Relaxed structures from a DFT study of the L12 Al3Sc(111) / Si-terminated fluorite NiSi2(111) junction

They can include metastable forms and reference structures, such as a clean host or a free molecule. Learned potentials proposed many of the starting structures, and made any amorphous part.

One of the parted halves (28 Ni and 56 Si atoms), relaxed in r2SCAN with the first 42 atoms held:
84
Lattice="10.0433 0 0 -5.0216 8.6977 0 0 0 36" pbc="T T F"
Si 7.631 0.843 24.315
Si 4.044 2.085 24.315
Si 0.457 3.328 24.315
Si 6.914 4.57 24.315
Si 3.327 5.813 24.315
Si -0.26 7.055 24.315
Si -3.847 8.298 24.315
Ni 3.327 0.014 25.098
Ni -0.26 1.257 25.098
Ni 6.196 2.499 25.098
Ni 2.609 3.742 25.098
Ni -0.978 4.985 25.098
Ni 5.479 6.227 25.098
Ni 1.892 7.47 25.098
Si 5.479 0.429 25.881
Si 1.892 1.671 25.881
Si 8.348 2.914 25.881
Si 4.761 4.156 25.881
Si 1.175 5.399 25.881
Si -2.412 6.641 25.881
Si 4.044 7.884 25.881
Si 3.327 0.014 27.431
Si -0.26 1.257 27.431
Si 6.196 2.499 27.431
Si 2.609 3.742 27.431
Si -0.978 4.985 27.431
Si 5.479 6.227 27.431
Si 1.892 7.47 27.431
Ni 5.479 0.429 28.215
Ni 1.892 1.671 28.215
Ni 8.348 2.914 28.215
Ni 4.761 4.156 28.215
Ni 1.175 5.399 28.215
Ni -2.412 6.641 28.215
Ni 4.044 7.884 28.215
Si 7.631 0.843 28.998
Si 4.044 2.085 28.998
Si 0.457 3.328 28.998
Si 6.914 4.57 28.998
Si 3.327 5.813 28.998
Si -0.26 7.055 28.998
Si -3.847 8.298 28.998
Si 3.338 0.016 18.202
Si -0.248 1.259 18.202
Si 6.208 2.502 18.202
Si 2.621 3.744 18.202
Si -0.966 4.986 18.202
Si 5.49 6.229 18.203
Si 1.903 7.472 18.203
Ni 5.49 0.431 18.913
Ni 1.903 1.673 18.913
Ni -1.684 2.916 18.913
Ni 4.773 4.159 18.913
Ni 1.186 5.401 18.913
Ni -2.401 6.643 18.913
Ni 4.055 7.886 18.913
Si 7.642 0.845 19.617
Si 4.055 2.088 19.617
Si 0.468 3.33 19.617
Si 6.924 4.573 19.617
Si 3.337 5.815 19.617
Si -0.25 7.058 19.617
Si -3.836 8.301 19.617
Si 5.487 0.43 21.196
Si 1.9 1.672 21.196
Si 8.356 2.915 21.196
Si 4.769 4.158 21.196
Si 1.183 5.4 21.196
Si -2.404 6.643 21.196
Si 4.052 7.885 21.196
Ni 7.638 0.844 21.985
Ni 4.05 2.087 21.985
Ni 0.464 3.329 21.985
Ni 6.92 4.572 21.985
Ni 3.334 5.814 21.985
Ni -0.254 7.057 21.985
Ni -3.841 8.299 21.985
Si 3.333 0.016 22.768
Si -0.254 1.259 22.768
Si 6.202 2.501 22.768
Si 2.615 3.744 22.768
Si -0.972 4.987 22.768
Si 5.485 6.229 22.768
Si 1.898 7.472 22.768
